Relaxed structures: CaSnAs2O8

In CaSnAs2O8, every As atom was replaced by Sb or Bi. Each began in the structure of CaSnAs2O8, and the atoms and the lattice relaxed within its symmetry.

CaSnAs2O8 (C2/m), relaxed in r2SCAN (VASP):
{"group": "C2/m", "cell": {"a": 8.117, "b": 5.556, "c": 7.241, "beta": 91.54}, "sites": [["As", "4i", 0.1348, 0.5, 0.2707], ["Ca", "2a", 0, 0, 0], ["O", "4i", 0.219, 0.5, 0.0652], ["O", "4i", 0.2474, 0, 0.5325], ["O", "8j", 0.0142, 0.2457, 0.284], ["Sn", "2c", 0, 0, 0.5]]}

CaSnAs2O8 (C2/m), relaxed in PBEsol (VASP):
{"group": "C2/m", "cell": {"a": 8.129, "b": 5.565, "c": 7.241, "beta": 91.28}, "sites": [["As", "4i", 0.1365, 0.5, 0.2709], ["Ca", "2a", 0, 0, 0], ["O", "4i", 0.2225, 0.5, 0.0644], ["O", "4i", 0.2485, 0, 0.5283], ["O", "8j", 0.0139, 0.2443, 0.2819], ["Sn", "2c", 0, 0, 0.5]]}

CaSnAs2O8 (C2/m), relaxed in vdW-DF-cx (SIESTA):
{"group": "C2/m", "cell": {"a": 7.869, "b": 5.605, "c": 7.319, "beta": 92.73}, "sites": [["As", "4i", 0.1251, 0.5, 0.2678], ["Ca", "2a", 0, 0, 0], ["O", "4i", 0.2067, 0.5, 0.0588], ["O", "4i", 0.2375, 0.5, 0.4788], ["O", "8j", 0.0025, 0.2412, 0.7236], ["Sn", "2c", 0, 0, 0.5]]}

CaSnSb2O8 (started in C2/m), relaxed in PBEsol (VASP) (doubtful: it relaxed to a cell whose proportions differ from the given one's by over 8%):
{"group": "Cmmm", "cell": {"a": 6.673, "b": 7.026, "c": 6.428}, "sites": [["Ca", "2a", 0, 0, 0], ["O", "4i", 0, 0.3231, 0], ["O", "4j", 0, 0.3103, 0.5], ["O", "8o", 0.2077, 0, 0.2685], ["Sb", "4l", 0, 0.5, 0.2504], ["Sn", "2d", 0, 0, 0.5]]}

CaSnSb2O8 (C2/m), relaxed in vdW-DF-cx (SIESTA):
{"group": "C2/m", "cell": {"a": 7.092, "b": 6.718, "c": 6.585, "beta": 90.03}, "sites": [["Ca", "2a", 0, 0, 0], ["O", "4i", 0.179, 0.5, 0.0001], ["O", "4i", 0.19, 0.5, 0.5], ["O", "8j", 0.0002, 0.2045, 0.7342], ["Sb", "4i", 0.0002, 0.5, 0.2497], ["Sn", "2c", 0, 0, 0.5]]}

CaSnBi2O8 (Cmmm), relaxed in PBEsol (VASP):
{"group": "Cmmm", "cell": {"a": 6.807, "b": 7.139, "c": 6.755}, "sites": [["Bi", "4l", 0, 0.5, 0.2514], ["Ca", "2a", 0, 0, 0], ["O", "4i", 0, 0.3172, 0], ["O", "4j", 0, 0.3017, 0.5], ["O", "8o", 0.1961, 0, 0.2701], ["Sn", "2d", 0, 0, 0.5]]}

CaSnBi2O8 (Cmmm), relaxed in vdW-DF-cx (SIESTA):
{"group": "Cmmm", "cell": {"a": 6.88, "b": 7.205, "c": 6.929}, "sites": [["Bi", "4l", 0, 0.5, 0.2509], ["Ca", "2a", 0, 0, 0], ["O", "4i", 0, 0.3151, 0], ["O", "4j", 0, 0.3018, 0.5], ["O", "8o", 0.1918, 0, 0.2678], ["Sn", "2d", 0, 0, 0.5]]}

CaSnSb2O8 (C2/m), held on the lattice of CaSnAs2O8, relaxed in r2SCAN (VASP):
{"group": "C2/m", "cell": {"a": 8.116, "b": 5.556, "c": 7.242, "beta": 91.54}, "sites": [["Ca", "2a", 0, 0, 0], ["O", "4i", 0.2114, 0.5, 0.0213], ["O", "4i", 0.2487, 0, 0.5107], ["O", "8j", 0.004, 0.2313, 0.7211], ["Sb", "4i", 0.1374, 0.5, 0.2598], ["Sn", "2c", 0, 0, 0.5]]}

CaSnSb2O8 (C2/m), held on the lattice of CaSnAs2O8, relaxed in PBEsol (VASP):
{"group": "C2/m", "cell": {"a": 8.129, "b": 5.565, "c": 7.241, "beta": 91.28}, "sites": [["Ca", "2a", 0, 0, 0], ["O", "4i", 0.2143, 0.5, 0.0207], ["O", "4i", 0.2494, 0, 0.5068], ["O", "8j", 0.0047, 0.2308, 0.7227], ["Sb", "4i", 0.1392, 0.5, 0.2606], ["Sn", "2c", 0, 0, 0.5]]}

CaSnSb2O8 (C2/m), held on the lattice of CaSnAs2O8, relaxed in vdW-DF-cx (SIESTA):
{"group": "C2/m", "cell": {"a": 7.87, "b": 5.605, "c": 7.319, "beta": 92.73}, "sites": [["Ca", "2a", 0, 0, 0], ["O", "4i", 0.199, 0.5, 0.0128], ["O", "4i", 0.2375, 0.5, 0.4978], ["O", "8j", 0.0204, 0.2267, 0.7274], ["Sb", "4i", 0.1291, 0.5, 0.2554], ["Sn", "2c", 0, 0, 0.5]]}
